Relaxed structures: amorphous SiO2/HfO2 with an oxide layer of 50% Nb and 50% Pa

Each slab has the added oxide between SiO2 below and HfO2 above. Learned potentials melted, quenched and relaxed it. DFT then relaxed only its middle, for up to 12 steps.

A slab (Hf24Nb4O116Pa4Si24), relaxed in r2SCAN:
172
Lattice="10.5 0 0 0 10.5 0 0 0 30" pbc="T T F"
O 1.002 2.716 5.396
O 2.278 7.878 5.418
O 2.104 0.169 5.459
O 9.487 4.816 5.513
O 1.642 5.239 5.525
O 3.65 2.209 5.661
O 10.461 9.365 5.721
Si 0.465 4.179 5.938
Si 2.14 1.703 6.011
Si 1.547 9.244 6
O 4.192 6.049 6.103
Si 2.596 6.413 6.123
O 9.032 7.354 6.104
O 7.857 9.764 6.067
O 6.905 5.936 6.161
O 5.622 3.816 6.26
O 6.033 1.217 6.433
Si 8.516 5.862 6.374
Si 9.152 8.893 6.532
Si 4.952 2.414 6.609
Si 5.515 5.344 6.776
Si 6.982 0.121 7.135
O 0.287 3.91 7.528
O 2.01 1.713 7.647
O 1.738 9.137 7.603
O 2.138 6.531 7.678
O 8.753 5.523 7.938
O 6.092 9.52 7.965
O 8.085 0.843 8.119
O 4.447 2.524 8.159
O 9.304 9.105 8.168
O 5.449 5.414 8.412
O 3.814 0.083 8.527
Si 2.284 7.912 8.5
Si 9.769 4.477 8.629
Si 3.244 1.565 8.689
O 3.886 8.082 8.749
Si 4.805 9.402 8.936
Si 8.865 10.322 9.151
O 8.999 3.234 9.343
O 6.905 7.299 9.535
O 0.155 5.161 9.779
Si 6.201 5.861 9.77
O 1.415 7.868 9.855
O 9.877 0.471 10.239
O 2.857 1.979 10.221
O 7.85 9.647 10.189
O 7.327 4.863 10.253
O 5.348 9.278 10.458
Si 6.811 8.525 10.557
Si 8.21 3.631 10.706
O 2.837 6.134 11.115
O 5.307 6.055 11.086
O 7.232 2.483 11.24
Si 1.665 7.211 11.31
Si 0.235 4.791 11.355
Si 2.755 2.804 11.641
O 1.401 3.728 11.678
O 4.015 3.863 11.743
O 9.317 4.119 11.808
Si 9.739 0.245 11.885
Si 4.065 5.475 11.913
O 0.471 6.282 11.983
O 6.946 8.176 12.13
O 1.981 8.357 12.374
O 10.076 9.238 12.351
O 8.227 0.474 12.514
O 5.695 0.661 12.544
O 0.201 1.327 12.577
Si 7.055 1.594 12.569
O 2.85 1.962 13.016
Nb 5.979 9.398 13.208
O 4.108 5.882 13.484
O 4.413 8.655 13.658
Nb 0.668 8.544 13.809
O 6.927 2.407 13.931
O 9.879 7.286 14.458
Pa 0.789 1.875 14.581
O 0.665 10.075 14.747
O 2.326 3.838 14.79
O 2.197 7.668 14.83
O 6.788 9.397 14.826
O 9.307 1.705 15.031
Pa 4.121 2.57 15.005
Nb 3.969 7.164 14.964
O 6.05 6.678 15.307
O 2.568 1.315 15.516
O 8.634 5.045 15.581
O 5.342 1.091 15.672
Si 9.48 6.417 15.748
O 6.04 3.61 16.019
Pa 7.397 1.704 16.052
Hf 6.89 5.369 16.534
O 3.488 5.996 16.464
O 4.655 8.374 16.469
O 0.506 3.148 16.627
Hf 1.881 4.556 16.623
O 0.339 6.125 16.616
Nb 6.714 8.483 16.647
O 8.403 7.281 16.681
O 8.141 10.213 16.675
O 3.557 3.327 17.101
O 8.783 2.088 17.659
O 6.217 6.865 17.872
O 10.493 8.834 17.936
Hf 9.596 0.073 18.082
Hf 4.177 7.043 18.182
O 6.519 9.252 18.262
O 6.109 1.705 18.427
O 6.52 4.47 18.436
O 1.231 4.712 18.609
O 0.599 1.354 18.714
Hf 4.883 3.261 18.695
O 2.301 7.732 18.709
Hf 10.14 3.229 18.752
Pa 10.409 6.989 18.827
O 9.141 5.1 18.939
O 3.921 5.275 19.184
O 3.378 0.024 19.718
O 8.699 7.64 19.711
O 8.573 10.481 19.676
O 4.625 8.061 19.852
O 3.337 2.871 19.98
Hf 7.177 1.337 20.132
O 8.61 2.904 20.139
Hf 6.795 8.321 20.098
Hf 1.968 1.271 20.214
Hf 7.494 4.71 20.179
Hf 2.322 4.676 20.288
Hf 2.776 8.782 20.327
O 0.869 3.16 20.65
O 6.074 3.175 20.655
O 1.075 6.444 20.677
O 6.439 6.42 20.737
O 1.084 9.987 20.753
O 6.188 10.139 20.787
O 7.399 1.316 22.343
O 7.402 4.823 22.345
O 7.4 8.315 22.349
O 2.152 1.321 22.355
O 2.155 4.818 22.361
O 2.152 8.313 22.355
O 4.872 1.309 22.543
O 10.127 1.319 22.544
O 10.128 4.816 22.549
O 4.876 8.309 22.549
O 10.127 8.317 22.543
O 4.877 4.812 22.552
Hf 0.745 3.067 22.843
Hf 5.988 3.061 22.827
Hf 0.746 6.566 22.84
Hf 5.994 6.562 22.837
Hf 0.743 10.066 22.834
Hf 5.989 10.062 22.832
Hf 3.408 1.308 23.94
Hf 8.655 1.316 23.928
Hf 3.411 4.809 23.945
Hf 8.655 4.816 23.932
Hf 3.408 8.308 23.94
Hf 8.658 8.316 23.931
O 2.116 3.061 24.318
O 7.363 3.068 24.294
O 2.116 6.568 24.317
O 7.365 6.567 24.311
O 2.116 10.065 24.306
O 7.364 10.072 24.301
O 4.559 3.056 24.362
O 9.803 3.065 24.364
O 4.559 6.558 24.367
O 9.805 6.568 24.358
O 4.559 10.058 24.365
O 9.805 10.066 24.357

A slab (Hf24Nb4O116Pa4Si24), relaxed in r2SCAN:
172
Lattice="10.5 0 0 0 10.5 0 0 0 30" pbc="T T F"
O 3.56 4.599 5.425
O 1.228 3.155 5.628
O 6.222 5.467 5.679
O 5.62 2.829 5.751
O 1.014 5.761 5.778
O 0.452 0.403 6.022
O 6.392 0.08 6.136
Si 5.069 4.354 6.072
Si 2.032 4.522 6.077
O 8.871 6.285 6.093
O 6.923 8.059 6.2
O 0.21 8.219 6.283
Si 7.275 6.494 6.434
Si 0.953 1.858 6.589
Si 10.4 6.647 6.579
Si 6.131 1.59 6.703
Si 7.186 9.444 7.015
Si 10.399 9.663 6.955
O 8.786 9.761 7.126
O 2.431 1.623 7.198
O 7.603 1.926 7.263
O 10.278 2.245 7.643
O 4.848 4.446 7.678
O 2.263 4.556 7.689
O 5.017 1.381 7.857
O 8.531 4.134 8.018
O 7.056 6.276 8.026
Si 8.781 2.547 8.15
O 0.083 6.417 8.189
Si 3.51 1.493 8.391
O 0.661 9.747 8.401
Si 3.548 4.322 8.648
O 6.623 9.384 8.55
Si 7.683 5.137 8.957
O 3.064 0.186 9.2
O 3.448 2.837 9.295
O 8.669 2.181 9.71
Si 10.265 6.143 9.73
Si 1.642 10.064 9.729
O 6.501 4.404 9.809
O 3.954 5.28 9.885
O 8.768 5.605 10.019
Si 6.883 9.666 10.105
O 0.835 5.049 10.274
O 8.45 9.362 10.396
O 10.177 7.526 10.533
O 6.734 0.705 10.704
O 2.124 8.821 10.659
O 0.974 0.667 10.751
Si 5.288 4.894 10.772
O 5.774 8.851 10.889
Si 8.017 1.666 11.07
Si 8.929 8.172 11.395
O 5.728 6.062 11.716
O 0.179 2.976 11.842
O 4.83 3.652 11.765
Si 0.798 4.469 11.797
O 9.155 0.891 11.919
O 7.595 7.462 11.86
Si 0.209 1.352 12.014
Si 5.851 7.673 12.044
O 7.35 2.64 12.188
O 4.123 7.732 12.232
Si 2.75 8.515 12.157
O 2.291 4.282 12.36
O 10.482 5.603 12.61
O 9.789 8.441 12.764
Si 3.701 3.847 12.929
O 1.711 7.542 12.954
O 2.906 9.948 12.975
Si 0.19 7.119 13.242
O 0.639 0.926 13.533
Pa 6.033 1.616 13.474
O 3.785 2.376 13.633
O 6.071 8.327 13.591
O 4.205 5.011 13.926
O 7.596 0.232 14.287
O 5.003 0.289 14.639
Pa 2.652 0.59 14.722
O 10.135 6.888 14.709
O 6.5 2.815 15.057
O 1.344 9.339 15.204
Pa 9.421 0.123 15.26
Nb 4.229 6.143 15.416
O 9.357 2.257 15.592
O 2.311 6.566 15.635
Pa 6.154 8.828 15.551
O 1.744 2.36 15.746
O 6.054 6.693 15.694
O 4.073 8.167 15.827
O 8.289 8.566 15.922
O 0.108 4.829 16.427
Hf 9.3 6.616 16.422
Hf 7.693 2.882 16.626
Nb 2.013 8.187 16.553
O 4.173 4.913 16.749
O 3.293 10.443 16.669
O 8.04 4.895 16.849
O 0.012 0.297 16.897
Nb 0.634 3.233 16.974
O 7.651 0.749 17.09
O 0.306 7.713 17.152
O 5.967 9.027 17.987
O 9.565 2.733 18.174
O 6.337 3.409 18.154
O 1.949 3.933 18.274
O 2.529 6.875 18.272
O 8.639 6.799 18.425
O 1.926 9.265 18.448
O 5.429 0.997 18.637
O 1.932 1.348 18.643
Hf 3.603 5.275 18.629
Hf 3.588 0.092 18.704
O 5.491 6.225 18.651
Hf 7.241 5.294 18.754
O 8.949 9.655 18.778
Nb 7.123 10.364 18.758
Hf 0.317 10.482 18.903
Hf 5.696 2.554 19.942
O 3.969 3.745 19.942
Hf 1.934 7.763 20.029
Hf 5.503 7.767 20.029
O 3.912 9.019 19.956
Hf 2.11 2.758 20.081
Hf 9.062 7.912 20.069
Hf 9.305 2.921 20.199
O 7.492 3.888 20.24
O 7.358 1.223 20.286
O 7.115 9.025 20.264
O 0.319 9.069 20.331
O 0.125 1.274 20.469
O 3.733 1.289 20.486
O 0.437 3.853 20.465
O 3.7 6.46 20.503
O 7.296 6.515 20.52
O 0.273 6.625 20.46
O 2.031 2.377 22.15
O 5.534 2.38 22.147
O 2.047 7.626 22.143
O 5.541 7.629 22.143
O 9.033 7.631 22.149
O 9.025 2.383 22.151
O 2.04 5.099 22.342
O 5.54 5.101 22.345
O 2.036 10.351 22.339
O 5.54 10.354 22.338
O 9.038 10.353 22.341
O 9.04 5.104 22.353
Hf 0.287 0.967 22.632
Hf 3.788 0.968 22.627
Hf 7.288 0.972 22.63
Hf 0.292 6.214 22.632
Hf 3.791 6.217 22.629
Hf 7.288 6.22 22.635
Hf 2.038 3.63 23.735
Hf 5.536 3.631 23.735
Hf 9.035 3.631 23.739
Hf 2.042 8.879 23.728
Hf 5.541 8.882 23.727
Hf 9.039 8.883 23.733
O 0.282 2.335 24.105
O 3.787 2.337 24.102
O 7.281 2.338 24.108
O 0.297 7.585 24.099
O 3.795 7.587 24.101
O 7.285 7.59 24.107
O 0.292 4.777 24.165
O 3.786 4.78 24.16
O 7.287 4.782 24.165
O 0.29 10.026 24.158
O 3.789 10.03 24.152
O 7.291 10.032 24.155

A slab (Hf24Nb4O116Pa4Si24), relaxed in r2SCAN:
172
Lattice="10.5 0 0 0 10.5 0 0 0 30" pbc="T T F"
O 8.038 7.598 5.386
O 9.515 9.741 5.408
O 1.297 8.131 5.471
O 1.598 0.231 5.636
O 1.614 5.299 5.588
O 8.597 4.931 5.771
O 2.584 2.646 5.885
O 6.602 9.758 5.864
Si 8.099 9.102 6.015
Si 0.568 9.525 5.969
O 4.185 0.449 6.346
Si 8.619 6.443 6.349
Si 1.216 6.733 6.312
O 0.085 3.268 6.383
Si 1.607 3.85 6.393
Si 2.69 1.112 6.468
Si 9.147 3.828 6.847
O 10.165 6.702 6.751
O 7.977 2.748 7.013
Si 5.559 10.349 7.004
O 2.138 6.81 7.647
O 8.351 9.051 7.627
O 0.426 9.484 7.595
O 7.773 6.522 7.722
O 6.371 1.012 7.751
O 2.039 4.202 7.911
O 2.243 1.185 8.037
O 9.152 0.88 8.213
Si 7.746 1.691 8.208
O 5.19 9.317 8.236
O 9.245 4.48 8.355
Si 9.56 9.828 8.383
Si 2.451 5.575 8.659
Si 8.066 5.465 8.903
O 4.051 5.562 8.905
O 6.657 4.666 8.982
Si 2.45 1.075 9.652
Si 4.635 9.528 9.715
O 7.567 2.17 9.751
Si 5.295 5.056 9.755
O 9.506 9.206 9.845
O 3.964 0.467 9.875
O 1.872 5.817 10.183
O 3.759 8.193 10.205
O 1.453 10.408 10.247
O 8.588 6.053 10.275
O 2.229 2.35 10.586
O 4.769 3.79 10.597
O 5.733 6.316 10.72
O 5.858 9.121 10.749
Si 5.042 7.741 11.127
Si 7.551 1.715 11.306
Si 9.034 9.41 11.369
O 8.132 0.219 11.454
Si 1.365 5.787 11.732
Si 8.972 6.603 11.725
Si 1.244 10.221 11.846
O 5.98 1.773 11.867
O 0.063 6.723 11.874
O 8.265 8.072 11.891
Si 5.022 3.091 12.019
O 0.852 4.274 11.992
O 10.421 9.382 12.203
O 8.28 2.699 12.34
O 0.828 1.141 12.506
O 2.629 9.665 12.481
Nb 1.748 2.749 12.591
O 4.925 7.513 12.703
O 3.651 2.77 12.813
O 5.884 4.129 12.928
O 8.253 5.743 12.882
O 2.393 6.15 12.981
Pa 6.369 6.28 13.667
Si 3.321 9.598 13.958
Hf 7.25 2.719 14.071
O 4.929 9.657 14.108
O 7.742 0.719 14.277
O 1.228 2.922 14.398
Si 2.778 6.63 14.535
O 2.749 8.247 14.638
O 2.846 0.49 14.672
O 5.583 1.86 14.863
O 4.378 6.161 14.892
O 7.132 7.798 14.987
O 6.78 4.709 15.126
Pa 6.494 10.202 15.449
O 8.64 2.939 15.55
O 3.865 3.675 15.714
O 1.852 6.069 15.732
Nb 3.768 1.672 15.835
O 0.41 0.27 16.067
Pa 0.248 2.241 16.308
O 9.091 6.212 16.254
Nb 4.988 4.882 16.433
O 8.543 9.511 16.466
Hf 8.156 4.499 16.784
Nb 8.092 7.755 16.845
O 4.746 0.564 16.882
O 2.293 2.167 16.898
O 6.123 3.462 17.244
O 6.702 6.104 17.194
O 6.2 8.882 17.175
O 10.152 4.117 17.326
Pa 0.899 6.076 17.761
O 9.988 7.911 17.835
Hf 0.089 9.925 17.893
O 4.336 5.506 18.001
O 9.578 1.155 18.138
O 2.098 7.614 18.521
O 1.707 0.24 18.598
O 1.934 4.596 18.652
O 7.803 4.326 18.817
O 7.645 7.752 18.824
O 6.964 0.824 18.916
Hf 6.103 2.699 19.142
Hf 6.226 6.01 19.203
Hf 6.125 9.43 19.154
O 4.215 2.244 19.368
O 5.15 7.566 19.737
O 4.333 9.91 19.749
O 10.056 6.061 19.868
O 9.806 9.649 19.884
Hf 2.855 0.784 20.066
Hf 8.774 0.98 20.103
O 5.31 4.437 20.051
Hf 3.244 4.194 20.153
Hf 3.192 7.945 20.193
O 9.928 2.589 20.333
Hf 9.005 7.822 20.311
Hf 9.067 4.311 20.392
O 7.411 2.602 20.745
O 7.417 9.452 20.747
O 2.178 2.61 20.793
O 2.575 6.07 20.768
O 7.576 6.099 20.78
O 2.087 9.487 20.84
O 3.429 0.816 22.394
O 8.68 0.815 22.398
O 3.427 4.316 22.396
O 8.679 4.315 22.4
O 3.429 7.816 22.393
O 8.681 7.814 22.399
O 0.901 0.815 22.587
O 6.151 0.816 22.591
O 0.899 4.316 22.591
O 6.149 4.313 22.59
O 0.9 7.816 22.59
O 6.153 7.814 22.59
Hf 2.015 2.567 22.878
Hf 7.267 2.566 22.883
Hf 2.014 6.067 22.877
Hf 7.266 6.064 22.881
Hf 2.016 9.566 22.875
Hf 7.267 9.565 22.88
Hf 4.679 0.814 23.98
Hf 9.932 0.814 23.982
Hf 4.678 4.313 23.981
Hf 9.929 4.315 23.984
Hf 4.679 7.814 23.977
Hf 9.93 7.815 23.983
O 0.577 2.564 24.404
O 3.384 2.567 24.352
O 5.826 2.564 24.407
O 8.636 2.567 24.358
O 0.577 6.066 24.405
O 3.383 6.07 24.351
O 5.824 6.063 24.403
O 8.634 6.067 24.357
O 0.578 9.565 24.403
O 3.385 9.569 24.35
O 5.826 9.564 24.403
O 8.635 9.568 24.356

A slab (Hf24Nb4O116Pa4Si24), relaxed in r2SCAN:
172
Lattice="10.5 0 0 0 10.5 0 0 0 30" pbc="T T F"
O 3.55 8.438 5.317
O 6.117 7.909 5.378
O 8.722 7.001 5.55
O 0.806 8.001 5.511
O 2.307 5.9 5.758
Si 2.321 7.546 5.939
O 5.354 0.035 5.976
O 6.654 5.325 6.019
Si 4.986 8.916 6.003
Si 7.18 6.887 6.109
O 6.625 2.439 6.381
Si 10.06 7.42 6.415
O 7.717 10.283 6.845
Si 6.469 0.862 6.901
O 0.992 3.598 6.952
Si 6.401 3.985 6.962
Si 1.484 5.181 7.006
O 0.138 6.085 7.176
O 4.889 4.062 7.531
O 9.618 8.591 7.467
O 7.299 7.582 7.595
O 2.421 7.739 7.554
O 4.834 8.659 7.61
Si 8.091 9.01 7.832
O 7.447 4.266 8.161
O 2.571 5.163 8.232
Si 1.266 2.675 8.287
O 0.709 1.144 8.399
Si 3.432 8.661 8.404
O 2.777 10.134 8.397
O 6.251 1.048 8.526
O 2.889 2.609 8.478
Si 3.678 4.028 8.598
O 8.122 9.482 9.35
Si 1.582 0.206 9.424
O 0.772 3.411 9.642
Si 7.462 4.197 9.755
O 3.769 8.044 9.876
Si 6.062 1.543 10.051
O 4.206 4.348 10.064
O 6.365 3.098 10.177
O 0.842 9.465 10.168
O 7.161 5.653 10.336
O 8.814 3.592 10.385
O 1.863 1.249 10.682
O 7.056 0.68 10.945
O 4.654 1.438 10.899
Si 7.762 9.745 10.892
Si 1.258 2.73 11.037
O 9.602 7.549 10.993
O 1.714 7.234 11.194
Si 0.493 8.281 11.232
Si 3.301 7.515 11.342
O 6.85 8.528 11.434
Si 3.714 4.495 11.577
O 2.298 3.755 11.728
O 3.838 6.068 11.893
O 8.989 9.97 11.936
Si 9.199 3.574 11.96
Pa 7.862 6.712 12.025
O 0.042 2.682 12.086
O 3.613 8.68 12.44
Si 4.6 1.831 12.477
O 9.224 5.091 12.488
O 4.579 3.52 12.646
O 8.098 2.764 12.808
O 0.569 8.704 12.893
O 6.327 5.662 12.986
O 3.538 0.871 13.226
O 5.91 1.494 13.344
Hf 9.204 9.65 13.848
Si 7.308 2 13.951
O 8.12 7.908 14
Nb 3.928 9.661 14.108
Si 1.187 8.091 14.321
O 1.926 6.69 14.445
O 8.016 0.682 14.504
Hf 5.714 4.667 14.491
O 5.05 8.123 14.541
O 0.108 0.341 14.726
O 2.303 9.194 14.863
O 6.983 3.147 15.112
O 10.335 8.083 15.183
O 3.995 4.92 15.267
O 9.056 5.293 15.491
O 6.508 6.148 15.687
O 4.829 10.462 15.664
Hf 8.557 7.285 15.941
Si 5.547 7.482 15.949
O 2.656 1.687 16.173
Hf 2.706 6.179 16.206
O 8.769 9.547 16.312
Nb 9.89 0.641 16.391
O 10.451 2.665 16.535
O 6.739 8.389 16.59
Pa 8.61 3.966 16.933
O 4.279 7.199 16.868
O 8.275 1.483 17.083
O 1.85 4.573 17.086
Nb 1.764 2.784 17.311
Nb 6.956 10.293 17.35
Hf 4.161 0.84 17.373
O 1.478 7.252 17.479
O 0.569 0.232 17.716
O 6.01 1.526 17.788
O 8.669 6.258 17.755
O 6.961 3.95 18.171
O 3.592 2.659 18.313
O 5.357 9.79 18.397
O 2.995 10.381 18.667
O 7.946 9.862 18.758
O 9.363 3.619 19.142
O 1.298 2.297 19.194
Hf 1.379 7.203 19.376
O 6.382 6.27 19.503
O 3.079 6.217 19.611
Hf 1.208 10.455 19.632
O 10.393 8.892 19.724
Pa 6.522 2.681 19.841
Pa 8.336 6.144 19.923
O 10.394 6.038 20.063
Hf 3.246 2.744 20.323
Hf 4.179 9.801 20.322
O 4.91 1.338 20.38
O 4.865 4.027 20.444
O 2.309 8.746 20.481
Hf 8.796 9.845 20.537
O 10.205 0.965 20.647
Hf 10.484 2.986 20.612
Hf 4.712 6.211 20.596
O 7.561 1.043 20.909
O 4.984 8.132 20.85
O 2.466 0.928 21.007
O 1.81 4.054 20.96
O 7.56 4.313 20.982
O 7.904 8.077 20.958
O 3.638 2.744 22.586
O 8.887 2.742 22.584
O 3.639 6.233 22.584
O 8.887 6.239 22.584
O 3.641 9.734 22.58
O 8.893 9.736 22.584
O 1.108 2.737 22.775
O 6.358 2.739 22.778
O 1.109 6.236 22.775
O 6.359 6.237 22.781
O 1.113 9.737 22.782
O 6.364 9.735 22.773
Hf 2.225 0.988 23.065
Hf 7.476 0.989 23.061
Hf 2.228 4.488 23.067
Hf 7.477 4.488 23.067
Hf 2.228 7.986 23.062
Hf 7.479 7.986 23.066
Hf 4.89 2.737 24.171
Hf 10.139 2.737 24.169
Hf 4.89 6.235 24.172
Hf 10.141 6.236 24.17
Hf 4.893 9.734 24.164
Hf 10.14 9.736 24.171
O 3.593 0.989 24.536
O 8.841 0.991 24.537
O 3.594 4.494 24.545
O 8.845 4.494 24.542
O 3.597 7.987 24.535
O 8.847 7.989 24.541
O 0.784 0.988 24.594
O 6.035 0.984 24.585
O 0.788 4.484 24.592
O 6.038 4.484 24.596
O 0.79 7.984 24.592
O 6.04 7.988 24.593

A slab (Hf24Nb4O116Pa4Si24), relaxed in r2SCAN:
172
Lattice="10.5 0 0 0 10.5 0 0 0 30" pbc="T T F"
O 10.174 3.996 5.3
O 0.719 6.55 5.368
O 10.313 9.225 5.461
O 7.575 3.194 5.602
O 9.475 1.37 5.691
O 2.319 4.42 5.678
O 6.128 1.006 5.778
Si 0.816 5 5.932
Si 9.132 2.937 6.008
O 4.923 3.544 5.953
Si 0.765 8.012 6.071
O 2.261 8.677 6.132
O 4.152 6.164 6.221
Si 10.264 0.127 6.345
Si 6.217 2.586 6.279
O 5.412 8.695 6.355
O 3.888 0.28 6.531
Si 3.755 4.588 6.451
O 1.303 0.606 6.561
Si 5.433 10.312 6.672
Si 2.505 10.096 6.934
Si 4.936 7.294 7.097
O 0.504 5.069 7.53
O 6.242 6.45 7.544
O 9.269 3.171 7.613
O 0.287 7.834 7.616
O 9.679 10.195 7.808
O 6.409 2.52 7.904
O 3.454 4.271 8.015
O 8.171 8.088 7.965
O 6.099 10.469 8.155
Si 9.75 4.507 8.398
O 4.032 7.667 8.401
Si 9.619 8.668 8.366
O 8.523 5.543 8.524
Si 7.463 6.754 8.537
O 2.544 9.824 8.526
Si 6.594 1.3 8.965
Si 3.58 5.719 9.031
O 8.067 1.366 9.616
O 10.233 4.366 9.893
O 4.781 5.189 9.981
O 2.303 5.915 10.013
O 9.774 8.509 9.978
O 7.088 6.909 10.074
Si 2.491 10.239 10.106
O 5.602 1.462 10.165
O 3.082 1.225 10.48
O 0.978 10.274 10.671
O 3.312 9.135 10.976
Si 8.579 1.448 11.152
Si 10.195 9.471 11.219
Si 4.474 1.571 11.264
O 9.882 2.37 11.346
Si 10.219 3.939 11.434
Si 4.777 4.726 11.55
Si 2.076 5.611 11.628
Si 6.619 7.062 11.574
O 5.763 8.417 11.576
O 8.974 10.458 11.582
O 4.638 3.123 11.785
O 1.234 4.256 11.903
O 6.026 5.612 12.122
Si 4.457 9.227 12.13
O 7.425 1.984 12.155
O 4.711 0.346 12.326
O 3.517 5.381 12.298
O 9.211 4.808 12.37
O 1.417 6.849 12.375
O 7.837 7.212 12.657
O 10.411 8.818 12.679
O 4.149 8.451 13.493
Si 0.694 7.691 13.551
Nb 8.448 5.87 13.824
O 9.446 2.301 14.042
Nb 7.395 2.437 14.011
O 7.405 4.27 14.242
O 10.084 6.68 14.268
O 5.673 1.943 14.382
O 1.595 8.385 14.651
O 6.389 9.312 15.051
Pa 9.944 0.827 15.307
O 7.242 6.567 15.298
Pa 5.126 7.806 15.322
O 1.638 0.893 15.388
O 7.728 1.152 15.496
O 3.649 6.37 15.802
Hf 5.665 0.534 15.914
O 4.048 9.514 16.161
O 10.338 9.678 16.288
O 4.086 1.737 16.409
Hf 1.937 9.441 16.364
O 8.921 4.853 16.465
O 1.222 4.548 16.551
O 10.42 2.172 17.035
Pa 2.361 2.354 17.043
Nb 7.417 5.814 17.172
Nb 2.438 5.904 17.223
O 1.978 7.734 17.414
O 6.249 4.513 17.503
O 5.999 7.327 17.499
O 3.538 4.295 17.557
O 6.176 0.604 17.782
O 1.748 0.341 17.989
Hf 10.153 4.23 17.968
O 0.941 5.64 18.792
O 8.591 5.843 18.756
O 1.287 2.925 18.968
O 3.608 6.282 18.975
O 9.353 10.022 18.987
Hf 0.033 1.074 19.085
O 3.808 2.39 19.102
O 9.173 2.745 19.102
Hf 4.865 4.332 19.155
O 4.277 9.622 19.294
Hf 5.146 7.725 19.408
Hf 5.317 0.992 19.481
O 6.221 2.955 19.823
O 6.036 5.863 20.017
O 6.918 8.249 20.135
O 1.462 8.166 20.527
O 6.901 0.64 20.626
O 1.461 0.811 20.583
Hf 8.328 9.648 20.602
Hf 2.481 2.649 20.701
Hf 7.991 2.575 20.691
Pa 1.955 6.163 20.661
Hf 7.932 6.291 20.652
Hf 2.768 9.685 20.699
O 3.841 4.326 20.974
O 9.352 1.011 21.14
O 3.958 0.941 21.208
O 1.287 4.337 21.164
O 8.723 4.467 21.159
O 9.198 7.823 21.19
O 3.993 7.897 21.169
O 2.773 2.676 22.806
O 8.024 2.678 22.811
O 2.765 6.162 22.809
O 8.015 6.162 22.811
O 2.772 9.666 22.808
O 8.024 9.666 22.809
O 0.048 2.668 23.001
O 5.299 2.671 23.004
O 0.041 6.164 23.006
O 5.291 6.17 23.01
O 0.048 9.663 22.998
O 5.294 9.667 23.005
Hf 4.183 0.92 23.293
Hf 9.434 0.915 23.291
Hf 4.178 4.419 23.296
Hf 9.424 4.415 23.297
Hf 4.178 7.917 23.297
Hf 9.429 7.913 23.294
Hf 1.515 2.667 24.389
Hf 6.766 2.67 24.393
Hf 1.51 6.163 24.393
Hf 6.761 6.168 24.397
Hf 1.514 9.663 24.389
Hf 6.764 9.667 24.391
O 0.367 0.913 24.816
O 2.806 0.919 24.757
O 5.617 0.919 24.819
O 8.057 0.92 24.758
O 0.36 4.414 24.823
O 2.801 4.416 24.767
O 5.61 4.419 24.825
O 8.051 4.419 24.772
O 0.363 7.916 24.821
O 2.802 7.915 24.764
O 5.613 7.922 24.826
O 8.054 7.915 24.762
